Relaxed structures: R-3m MgCN2(01-12) on C2/m HgCdO2(100)

4 cells of MgCN2(01-12) on 3 of HgCdO2(100), with [2-1-10] along [001]; the film is strained by +2.6% and −0.3% in the plane and −0.7% along its normal. The learned potential PET-MAD placed the film on the substrate, for up to three pairs of terminations. DFT then relaxed up to 6 Å on each side of the interface, with the rest of the substrate held and the rest of the film rigid, and the same atoms of each slab alone.

The strained slab of R-3m MgCN2(01-12) alone (28 C, 28 Mg and 56 N atoms), relaxed in r2SCAN+rVV10:
112
Lattice="0 6.4658 0 -10.3898 0 0 0 0 30.24" pbc="T T F"
N -6.11 0.028 7.093
N -0.915 0.028 7.093
N -6.11 3.261 7.093
N -0.915 3.261 7.093
C -10.118 0.026 7.348
C -4.923 0.026 7.348
C -10.118 3.26 7.348
C -4.923 3.26 7.348
Mg -7.46 1.643 7.48
Mg -2.265 1.643 7.48
Mg -7.46 4.876 7.48
Mg -2.265 4.876 7.48
N -8.912 0.025 7.641
N -3.717 0.025 7.641
N -8.912 3.258 7.641
N -3.717 3.258 7.641
N -7.318 1.647 9.608
N -2.124 1.647 9.608
N -7.318 4.879 9.608
N -2.124 4.879 9.608
Mg -8.747 0.024 9.916
Mg -3.552 0.024 9.916
Mg -8.747 3.257 9.916
Mg -3.552 3.257 9.916
C -6.15 1.638 9.967
C -0.955 1.638 9.967
C -6.15 4.871 9.967
C -0.955 4.871 9.967
N -10.174 1.629 10.325
N -4.979 1.629 10.325
N -10.174 4.862 10.325
N -4.979 4.862 10.325
N -8.432 0.071 12.066
N -3.237 0.071 12.066
N -8.432 3.304 12.066
N -3.237 3.304 12.066
Mg -9.897 1.579 12.529
Mg -4.702 1.579 12.529
C -7.303 3.193 12.529
C -2.108 3.193 12.529
Mg -9.897 4.812 12.529
Mg -4.702 4.812 12.529
C -7.303 6.426 12.529
C -2.108 6.426 12.529
N -6.174 3.083 12.991
N -0.98 3.083 12.991
N -6.174 6.316 12.991
N -0.98 6.316 12.991
N -9.497 1.687 14.658
N -4.302 1.687 14.658
N -9.497 4.92 14.658
N -4.302 4.92 14.658
C -8.368 1.576 15.121
C -3.173 1.576 15.121
Mg -5.768 3.196 15.12
Mg -0.573 3.196 15.12
C -8.368 4.809 15.121
C -3.173 4.809 15.121
Mg -5.768 6.429 15.12
Mg -0.573 6.429 15.12
N -7.239 1.467 15.583
N -2.045 1.467 15.583
N -7.239 4.699 15.583
N -2.045 4.699 15.583
N -5.367 0.071 17.249
N -0.172 0.071 17.249
N -5.367 3.304 17.249
N -0.172 3.304 17.249
Mg -6.833 1.579 17.712
Mg -1.638 1.579 17.712
C -9.433 3.193 17.712
C -4.238 3.193 17.712
Mg -6.833 4.812 17.712
Mg -1.638 4.812 17.712
C -9.433 6.426 17.712
C -4.238 6.426 17.712
N -8.305 3.083 18.174
N -3.11 3.083 18.174
N -8.305 6.316 18.174
N -3.11 6.316 18.174
N -6.542 1.525 19.906
N -1.347 1.525 19.906
N -6.542 4.758 19.906
N -1.347 4.758 19.906
C -5.374 1.517 20.271
C -0.179 1.517 20.271
Mg -7.974 3.13 20.328
Mg -2.78 3.13 20.328
C -5.374 4.75 20.271
C -0.179 4.75 20.271
Mg -7.974 6.363 20.328
Mg -2.78 6.363 20.328
N -9.406 1.509 20.634
N -4.211 1.509 20.634
N -9.406 4.742 20.634
N -4.211 4.742 20.634
N -7.8 3.13 22.588
N -2.605 3.13 22.588
N -7.8 6.363 22.588
N -2.605 6.363 22.588
Mg -9.255 1.513 22.776
Mg -4.06 1.513 22.776
Mg -9.255 4.746 22.776
Mg -4.06 4.746 22.776
C -6.597 3.13 22.89
C -1.403 3.13 22.89
C -6.597 6.363 22.89
C -1.403 6.363 22.89
N -5.413 3.133 23.138
N -0.218 3.133 23.138
N -5.413 6.366 23.138
N -0.218 6.366 23.138
